Relaxed structures: I41/amd Sn(110) on Pnma Ru4Si3(001)

8 cells of Sn(110) on 5 of Ru4Si3(001), with [001] along [1-10]; the film is strained by +3.5% and −4.8% in the plane and +1.1% along its normal. The learned potential PET-MAD placed the film on the substrate, for up to three pairs of terminations. DFT then relaxed up to 6 Å on each side of the interface, with the rest of the substrate held and the rest of the film rigid, and the same atoms of each slab alone.

The interface (Ru80Si60Sn48), relaxed in r2SCAN+rVV10:
188
Lattice="4.0071 5.1723 0 -12.0214 10.3445 0 0 0 43.2" pbc="T T F"
Ru 0.999 1.693 7.581
Si -3.003 4.391 7.554
Si 1.004 4.391 7.554
Ru -7.015 6.865 7.581
Ru -3.008 6.865 7.581
Ru 0.999 6.865 7.581
Si -11.018 9.563 7.554
Si -7.01 9.563 7.554
Si -3.003 9.563 7.554
Ru -7.015 12.037 7.581
Si -5.011 5.992 8.539
Si -1.004 5.992 8.539
Si 3.003 5.992 8.539
Si -9.019 11.164 8.539
Si -5.011 11.164 8.539
Ru -1.001 3.535 8.627
Ru -9.016 8.707 8.627
Ru -5.008 8.707 8.627
Ru -1.001 8.707 8.627
Ru -9.016 13.879 8.627
Si 1.002 2.562 9.788
Si -7.013 7.734 9.788
Si -3.005 7.734 9.788
Si 1.002 7.734 9.788
Si -7.013 12.906 9.788
Ru -3.007 5.17 9.903
Ru 1.001 5.17 9.903
Ru -11.021 10.343 9.903
Ru -7.014 10.343 9.903
Ru -3.007 10.343 9.903
Ru -1.001 1.77 10.843
Ru -5.008 6.943 10.843
Ru -1.001 6.943 10.843
Ru -9.015 12.115 10.843
Ru -5.008 12.115 10.843
Si -5.008 4.485 11.149
Si -1.001 4.485 11.149
Si 3.007 4.485 11.149
Si -9.015 9.657 11.149
Si -5.008 9.657 11.149
Ru -3.004 3.389 12.046
Ru 1.003 3.389 12.046
Ru -7.011 8.561 12.046
Ru -3.004 8.561 12.046
Ru -7.011 13.733 12.046
Ru -3.005 5.968 12.514
Ru 1.002 5.968 12.514
Ru -11.02 11.141 12.514
Ru -7.013 11.141 12.514
Ru -3.005 11.141 12.514
Si -1.002 1.945 13.305
Si -5.009 7.117 13.305
Si -1.002 7.117 13.305
Si -9.016 12.289 13.305
Si -5.009 12.289 13.305
Ru -5.009 4.352 13.742
Ru -1.002 4.352 13.742
Ru 3.005 4.352 13.742
Ru -9.016 9.524 13.742
Ru -5.009 9.524 13.742
Ru 1.002 2.539 14.724
Ru -7.013 7.711 14.724
Ru -3.005 7.711 14.724
Ru 1.002 7.711 14.724
Ru -7.013 12.883 14.724
Si -3.005 5.148 14.78
Si 1.002 5.148 14.78
Si -11.02 10.32 14.78
Si -7.013 10.32 14.78
Si -3.005 10.32 14.78
Ru -1.002 0.896 16.042
Si -1.002 3.367 15.974
Ru -5.009 6.068 16.042
Ru -1.002 6.068 16.042
Si -9.016 8.54 15.974
Si -5.009 8.54 15.974
Si -1.002 8.54 15.974
Ru -9.016 11.241 16.042
Ru -5.009 11.241 16.042
Si -9.016 13.712 15.974
Si 1.002 1.805 17.127
Ru -3.005 4.276 17.059
Ru 1.002 4.276 17.059
Si -7.013 6.977 17.127
Si -3.005 6.977 17.127
Si 1.002 6.977 17.127
Ru -7.013 9.448 17.059
Ru -3.005 9.448 17.059
Si -7.013 12.149 17.127
Ru -7.013 14.621 17.059
Si -5.025 5.171 18.307
Si -1.01 5.172 18.304
Si 3.005 5.192 18.306
Si -5.003 10.344 18.305
Si -9.01 10.354 18.308
Ru -0.997 2.612 18.365
Ru -9.014 7.805 18.372
Ru -5.011 7.787 18.365
Ru -1.01 7.784 18.373
Ru -9.019 12.96 18.37
Ru -7.002 11.166 19.339
Ru -3.019 5.961 19.353
Ru 0.985 5.974 19.355
Ru -11.005 11.128 19.378
Ru -3.017 11.137 19.382
Si -6.998 13.556 19.842
Si -3.029 3.16 19.898
Si 1.001 3.156 19.883
Si -7 8.328 19.856
Si -3.015 8.315 19.943
Ru -5.027 4.368 20.582
Ru -1.015 4.359 20.574
Ru 2.995 4.37 20.558
Ru -8.953 9.547 20.588
Ru -5.03 9.539 20.582
Ru -1.042 1.768 21.012
Ru -4.988 6.941 21.034
Ru -5.036 12.115 21.035
Ru -1.048 6.932 21.074
Ru -8.957 12.128 21.055
Si -2.994 5.654 21.807
Si 0.949 5.683 21.797
Si -7.015 10.843 21.768
Si -3.03 10.959 21.912
Si -11.012 11.063 21.88
Ru 1.003 3.329 22.285
Ru -3.013 3.35 22.312
Ru -7.042 8.463 22.347
Ru -6.981 13.88 22.278
Ru -3.018 8.613 22.364
Si -0.988 2.581 23.241
Ru -4.983 5.245 23.195
Ru 2.98 5.255 23.162
Si -5.002 7.77 23.239
Ru -5.141 10.403 23.21
Si -5.089 12.911 23.243
Si -8.974 13.053 23.222
Ru -1 5.156 23.28
Si -0.998 7.799 23.252
Ru -8.951 10.443 23.257
Sn -3 6.429 24.71
Sn 1.052 6.186 24.783
Sn -7.059 9.381 24.9
Sn -11.09 9.726 24.852
Sn -1.577 9.672 25.626
Sn -4.645 11.332 25.65
Sn -0.965 3.826 25.724
Sn -9.124 12.034 25.715
Sn 0.247 7.922 27.099
Sn -6.427 13.085 27.124
Sn 0.017 1.315 27.19
Sn 1.849 4.255 27.212
Sn -6.131 6.937 27.208
Sn -4.026 8.957 27.293
Sn -2.057 5.907 27.579
Sn -8.164 9.982 27.67
Sn -1.975 2.191 29.412
Sn -4.334 5.792 29.446
Sn -8.095 7.264 29.43
Sn -8.275 13.581 29.405
Sn -0.116 4.597 29.492
Sn -2.046 8.56 29.453
Sn -5.836 10.038 29.463
Sn -10.169 11.175 29.515
Sn 0.966 2.76 31.515
Sn -3.041 4.053 31.515
Sn 2.969 5.346 31.515
Sn -1.038 6.639 31.515
Sn -5.045 7.932 31.515
Sn -9.052 9.225 31.515
Sn -3.041 10.518 31.515
Sn -7.048 11.811 31.515
Sn -1.042 3.395 33.693
Sn -5.049 4.688 33.693
Sn 0.962 5.981 33.693
Sn -3.045 7.274 33.693
Sn -7.053 8.567 33.693
Sn -11.06 9.86 33.693
Sn -5.049 11.153 33.693
Sn -9.056 12.446 33.693
Sn -0.027 1.461 35.694
Sn 1.977 4.047 35.694
Sn -2.03 5.34 35.694
Sn -6.037 6.633 35.694
Sn -0.027 7.926 35.694
Sn -4.034 9.219 35.694
Sn -8.041 10.512 35.694
Sn -6.037 13.099 35.694

The strained slab of I41/amd Sn(110) alone (Sn48), relaxed in r2SCAN+rVV10:
48
Lattice="4.0071 5.1723 0 -12.0214 10.3445 0 0 0 24" pbc="T T F"
Sn -0.146 3.639 6.786
Sn -4.155 4.934 6.784
Sn 1.857 6.225 6.786
Sn -2.151 7.52 6.785
Sn -6.157 8.813 6.784
Sn -10.164 10.106 6.785
Sn -4.152 11.4 6.785
Sn -8.163 12.693 6.784
Sn 0.283 1.352 8.749
Sn -1.72 5.232 8.748
Sn -5.725 6.527 8.749
Sn 0.285 7.819 8.748
Sn -3.723 9.113 8.748
Sn -7.729 10.406 8.748
Sn -5.727 12.991 8.747
Sn 2.288 3.938 8.75
Sn -1.51 2.369 10.952
Sn 0.493 4.955 10.951
Sn -3.511 6.249 10.952
Sn -7.521 7.541 10.951
Sn -1.509 8.834 10.951
Sn -5.517 10.127 10.951
Sn -9.522 11.422 10.95
Sn -7.518 14.009 10.951
Sn 1.076 2.77 12.993
Sn -2.932 4.063 12.993
Sn 3.079 5.356 12.993
Sn -0.928 6.649 12.993
Sn -4.935 7.942 12.993
Sn -8.942 9.235 12.993
Sn -2.932 10.528 12.993
Sn -6.939 11.821 12.993
Sn -0.932 3.405 15.171
Sn -4.939 4.698 15.171
Sn 1.071 5.991 15.171
Sn -2.936 7.284 15.171
Sn -6.943 8.577 15.171
Sn -10.95 9.87 15.171
Sn -4.939 11.163 15.171
Sn -8.946 12.456 15.171
Sn 0.083 1.471 17.172
Sn 2.087 4.057 17.172
Sn -1.921 5.35 17.172
Sn -5.928 6.643 17.172
Sn 0.083 7.936 17.172
Sn -3.924 9.229 17.172
Sn -7.931 10.523 17.172
Sn -5.928 13.109 17.172

The interface (Ru80Si60Sn48), relaxed in r2SCAN+rVV10:
188
Lattice="4.0071 5.1723 0 -12.0214 10.3445 0 0 0 43.2" pbc="T T F"
Si 1.004 2.55 7.495
Si -7.011 7.722 7.495
Si -3.004 7.722 7.495
Si 1.004 7.722 7.495
Si -7.011 12.894 7.495
Ru -3.001 5.031 7.594
Ru 1.006 5.031 7.594
Ru -11.015 10.203 7.594
Ru -7.008 10.203 7.594
Ru -3.001 10.203 7.594
Ru -0.999 1.786 8.415
Ru -5.006 6.959 8.415
Ru -0.999 6.959 8.415
Ru -9.013 12.131 8.415
Ru -5.006 12.131 8.415
Si -5.003 4.556 8.869
Si -0.996 4.556 8.869
Si 3.011 4.556 8.869
Si -9.01 9.728 8.869
Si -5.003 9.728 8.869
Ru -3.003 3.359 9.744
Ru 1.004 3.359 9.744
Ru -7.01 8.531 9.744
Ru -3.003 8.531 9.744
Ru -7.01 13.703 9.744
Ru -3.004 5.948 10.163
Ru 1.003 5.948 10.163
Ru -11.019 11.12 10.163
Ru -7.011 11.12 10.163
Ru -3.004 11.12 10.163
Si -0.999 1.975 10.87
Si -5.006 7.147 10.87
Si -0.999 7.147 10.87
Si -9.013 12.319 10.87
Si -5.006 12.319 10.87
Ru -5.009 4.358 11.373
Ru -1.002 4.358 11.373
Ru 3.006 4.358 11.373
Ru -9.016 9.53 11.373
Ru -5.009 9.53 11.373
Ru 1.002 2.539 12.362
Si -3.005 5.148 12.419
Si 1.002 5.148 12.419
Ru -7.013 7.711 12.362
Ru -3.005 7.711 12.362
Ru 1.002 7.711 12.362
Si -11.02 10.32 12.419
Si -7.013 10.32 12.419
Si -3.005 10.32 12.419
Ru -7.013 12.883 12.362
Si -1.002 3.367 13.612
Si -9.016 8.54 13.612
Si -5.009 8.54 13.612
Si -1.002 8.54 13.612
Si -9.016 13.712 13.612
Ru -1.002 0.896 13.681
Ru -5.009 6.068 13.681
Ru -1.002 6.068 13.681
Ru -9.016 11.241 13.681
Ru -5.009 11.241 13.681
Ru -3.005 4.276 14.697
Ru 1.002 4.276 14.697
Ru -7.013 9.448 14.697
Ru -3.005 9.448 14.697
Ru -7.013 14.621 14.697
Si 1.002 1.805 14.766
Si -7.013 6.977 14.766
Si -3.005 6.977 14.766
Si 1.002 6.977 14.766
Si -7.013 12.149 14.766
Ru -1.002 2.633 16.016
Si -5.009 5.197 15.959
Si -1.002 5.197 15.959
Si 3.005 5.197 15.959
Ru -9.016 7.806 16.016
Ru -5.009 7.806 16.016
Ru -1.002 7.806 16.016
Si -9.016 10.369 15.959
Si -5.009 10.369 15.959
Ru -9.016 12.978 16.016
Ru -3.005 5.992 16.997
Ru 1.002 5.992 16.997
Ru -11.02 11.165 16.997
Ru -7.013 11.165 16.997
Ru -3.005 11.165 16.997
Si -3.005 3.228 17.435
Si 1.002 3.227 17.435
Si -7.012 8.4 17.435
Si -3.005 8.4 17.435
Si -7.013 13.572 17.435
Ru -5.009 4.376 18.226
Ru -1.002 4.376 18.226
Ru 3.005 4.376 18.226
Ru -9.016 9.548 18.226
Ru -5.009 9.548 18.226
Ru -1.013 1.776 18.703
Ru -5.019 6.964 18.708
Ru -1.008 6.954 18.69
Ru -9.02 12.129 18.698
Ru -4.998 12.134 18.695
Si -3.022 5.83 19.521
Si -2.992 10.96 19.501
Si 0.98 5.909 19.611
Si -7.003 11.045 19.596
Si -11.022 11.069 19.598
Ru -3.016 3.411 19.927
Ru 0.985 3.456 19.856
Ru -3.005 8.544 19.949
Ru -6.985 8.611 19.935
Ru -7.017 13.798 19.856
Si -1.012 2.63 20.939
Ru -5.014 5.202 20.896
Ru -1.044 5.207 20.911
Ru 2.989 5.172 20.915
Si -8.998 7.806 20.926
Ru -9.024 10.339 20.872
Ru -4.946 10.399 20.909
Si -9.021 13.005 20.939
Si -5.006 7.8 20.997
Si -1.005 7.764 20.951
Ru 1.025 1.675 22.036
Ru -7.039 12.032 22.027
Si 1.008 4.31 22.096
Si -11.048 9.534 22.148
Ru 1.004 6.812 22.163
Si -7.024 9.602 22.22
Si -3.001 9.609 22.21
Si -3.001 4.323 22.27
Ru -3.064 6.806 22.267
Ru -6.964 6.902 22.266
Si -0.928 0.868 23.194
Ru -0.959 3.472 23.241
Si -5.044 5.9 23.234
Si -1.001 5.981 23.212
Ru -1.061 8.631 23.24
Ru -9.043 8.668 23.216
Si -9.007 11.158 23.168
Si -5.084 11.281 23.198
Ru -5 8.814 23.323
Ru -9.026 13.855 23.317
Sn 1.002 4.76 24.891
Sn -3.044 7.542 24.875
Sn -7.082 7.847 24.879
Sn -6.919 14.301 25.086
Sn -1.482 2.588 25.668
Sn -4.581 4.337 25.698
Sn -9.131 12.208 25.676
Sn -5.009 10.181 25.755
Sn 0.28 0.789 27.133
Sn -6.359 6.061 27.166
Sn -2.069 5.015 27.271
Sn -0.012 7.077 27.283
Sn -7.945 9.752 27.293
Sn -6.181 12.486 27.34
Sn 1.984 3.899 27.702
Sn -4.105 8.099 27.695
Sn -0.329 3.841 29.525
Sn -4.024 5.343 29.5
Sn 1.952 6.593 29.474
Sn -1.777 8.129 29.506
Sn -10.013 10.556 29.47
Sn -4.157 11.678 29.49
Sn -6.091 9.252 29.587
Sn -8.148 12.949 29.55
Sn 1.049 2.136 31.575
Sn -2.958 3.429 31.575
Sn 3.052 4.722 31.575
Sn -0.955 6.015 31.575
Sn -4.962 7.308 31.575
Sn -8.969 8.601 31.575
Sn -2.958 9.894 31.575
Sn -6.965 11.187 31.575
Sn -0.959 2.771 33.752
Sn 1.045 5.357 33.752
Sn -2.962 6.65 33.752
Sn -6.969 7.943 33.752
Sn -0.959 9.236 33.752
Sn -4.966 10.529 33.752
Sn -8.973 11.822 33.752
Sn -6.969 14.408 33.752
Sn 0.056 0.837 35.754
Sn 2.06 3.423 35.754
Sn -1.947 4.716 35.754
Sn -5.954 6.009 35.754
Sn 0.056 7.302 35.754
Sn -3.951 8.595 35.754
Sn -7.958 9.889 35.754
Sn -5.954 12.475 35.754

The interface (Ru80Si60Sn48), relaxed in r2SCAN+rVV10:
188
Lattice="4.0071 5.1723 0 -12.0214 10.3445 0 0 0 43.2" pbc="T T F"
Ru -0.998 2.197 7.609
Ru -5.005 7.369 7.609
Ru -0.998 7.369 7.609
Ru -9.012 12.541 7.609
Ru -5.005 12.541 7.609
Si -5.008 4.886 7.693
Si -1.001 4.886 7.693
Si 3.006 4.886 7.693
Si -9.015 10.058 7.693
Si -5.008 10.058 7.693
Ru -2.999 3.312 8.396
Ru 1.008 3.312 8.396
Ru -7.006 8.485 8.396
Ru -2.999 8.485 8.396
Ru -7.006 13.657 8.396
Ru -3.005 5.832 8.832
Ru 1.002 5.832 8.832
Ru -11.02 11.005 8.832
Ru -7.013 11.005 8.832
Ru -3.005 11.005 8.832
Si -1 1.732 9.886
Si -5.007 6.904 9.886
Si -1 6.904 9.886
Si -9.014 12.076 9.886
Si -5.007 12.076 9.886
Ru -5.007 4.321 10.116
Ru -1 4.321 10.116
Ru 3.007 4.321 10.116
Ru -9.014 9.493 10.116
Ru -5.007 9.493 10.116
Ru 1.002 2.518 11.034
Ru -7.012 7.69 11.034
Ru -3.005 7.69 11.034
Ru 1.002 7.69 11.034
Ru -7.012 12.862 11.034
Si -3.004 5.127 11.136
Si 1.003 5.127 11.136
Si -11.018 10.299 11.136
Si -7.011 10.299 11.136
Si -3.004 10.299 11.136
Si -1.002 3.367 12.32
Si -9.016 8.54 12.32
Si -5.009 8.54 12.32
Si -1.002 8.54 12.32
Si -9.016 13.712 12.32
Ru -1.002 0.896 12.389
Ru -5.009 6.068 12.389
Ru -1.002 6.068 12.389
Ru -9.016 11.241 12.389
Ru -5.009 11.241 12.389
Ru -3.005 4.276 13.405
Ru 1.002 4.276 13.405
Ru -7.013 9.448 13.405
Ru -3.005 9.448 13.405
Ru -7.013 14.621 13.405
Si 1.002 1.805 13.474
Si -7.013 6.977 13.474
Si -3.005 6.977 13.474
Si 1.002 6.977 13.474
Si -7.013 12.149 13.474
Ru -1.002 2.633 14.723
Si -5.009 5.197 14.667
Si -1.002 5.197 14.667
Si 3.005 5.197 14.667
Ru -9.016 7.806 14.723
Ru -5.009 7.806 14.723
Ru -1.002 7.806 14.723
Si -9.016 10.369 14.667
Si -5.009 10.369 14.667
Ru -9.016 12.978 14.723
Ru -3.005 5.992 15.705
Ru 1.002 5.992 15.705
Ru -11.02 11.165 15.705
Ru -7.013 11.165 15.705
Ru -3.005 11.165 15.705
Si -3.005 3.228 16.142
Si 1.002 3.227 16.142
Si -7.012 8.4 16.142
Si -3.005 8.4 16.142
Si -7.013 13.572 16.142
Ru -5.009 4.376 16.934
Ru -1.002 4.376 16.934
Ru 3.005 4.376 16.934
Ru -9.016 9.548 16.934
Ru -5.009 9.548 16.934
Ru -1.002 1.79 17.415
Ru -5.009 6.962 17.415
Ru -1.002 6.962 17.415
Ru -9.016 12.134 17.415
Ru -5.009 12.135 17.415
Si -3.01 5.834 18.219
Si 1.001 5.85 18.226
Si -11.016 11.022 18.247
Si -7.011 11.007 18.221
Si -3.007 11.026 18.242
Ru -3.009 3.414 18.618
Ru 1.002 3.428 18.607
Ru -7.011 8.59 18.615
Ru -3.015 8.604 18.61
Ru -7.005 13.77 18.622
Ru -5.005 5.206 19.631
Ru -1.01 5.213 19.606
Ru 2.992 5.206 19.607
Ru -8.992 10.384 19.64
Ru -5.022 10.385 19.648
Si -1 2.611 19.655
Si -9.008 7.785 19.683
Si -5.012 7.785 19.67
Si -1.015 7.803 19.673
Si -9.012 12.952 19.663
Ru 0.994 1.678 20.828
Si -3.012 4.406 20.829
Si 0.999 4.414 20.846
Si -11.018 9.562 20.83
Si -3.012 9.566 20.833
Ru -6.996 6.867 20.863
Ru -3.018 6.895 20.878
Ru 0.989 6.873 20.875
Si -7.009 9.583 20.861
Ru -7.001 12.071 20.912
Ru -0.975 3.421 21.919
Si -0.997 5.968 21.947
Ru -9.06 13.782 21.93
Si 2.98 6.017 22.009
Ru -8.993 8.627 21.995
Ru -5.029 8.61 21.99
Ru -1 8.616 21.966
Si -4.996 6.012 22.127
Si -9.022 11.255 22.092
Si -5.004 11.254 22.086
Si 1.003 2.522 23.089
Si -2.96 2.611 23.102
Si -7.032 7.723 23.111
Si -2.99 7.739 23.12
Ru -11.035 10.36 23.132
Si -7.074 13.001 23.124
Ru -2.959 5.191 23.153
Ru 0.988 5.234 23.231
Ru -7.004 10.406 23.23
Ru -3.054 10.365 23.17
Sn -1.003 6.445 24.795
Sn -5.008 9.221 24.781
Sn -9.102 9.688 24.863
Sn 3.103 5.68 24.989
Sn 0.888 3.604 25.593
Sn -3.471 4.315 25.587
Sn -6.507 6.18 25.567
Sn -6.967 11.917 25.626
Sn -1.711 2.518 27.037
Sn -8.357 7.807 27.053
Sn -4.001 6.742 27.205
Sn -2.004 8.868 27.174
Sn -9.898 11.566 27.218
Sn -8.187 14.222 27.268
Sn -0.01 5.65 27.602
Sn -6.061 9.852 27.616
Sn 0.011 1.953 29.379
Sn -5.987 7.125 29.404
Sn -0.048 8.35 29.383
Sn -3.73 9.907 29.42
Sn -6.112 13.468 29.397
Sn 1.879 4.374 29.471
Sn -2.3 5.591 29.454
Sn -8.029 11.038 29.484
Sn -0.928 3.902 31.488
Sn -4.935 5.195 31.488
Sn 1.075 6.488 31.488
Sn -2.932 7.781 31.488
Sn -6.939 9.074 31.488
Sn -10.946 10.367 31.488
Sn -4.935 11.661 31.488
Sn -8.942 12.954 31.488
Sn 1.071 3.244 33.666
Sn -2.936 4.537 33.666
Sn 3.075 5.83 33.666
Sn -0.932 7.123 33.666
Sn -4.939 8.416 33.666
Sn -8.947 9.709 33.666
Sn -2.936 11.002 33.666
Sn -6.943 12.296 33.666
Sn -1.921 2.603 35.667
Sn 0.083 5.189 35.667
Sn -3.924 6.482 35.667
Sn -7.931 7.776 35.667
Sn -1.921 9.069 35.667
Sn -5.928 10.362 35.667
Sn -9.935 11.655 35.667
Sn -7.931 14.241 35.667
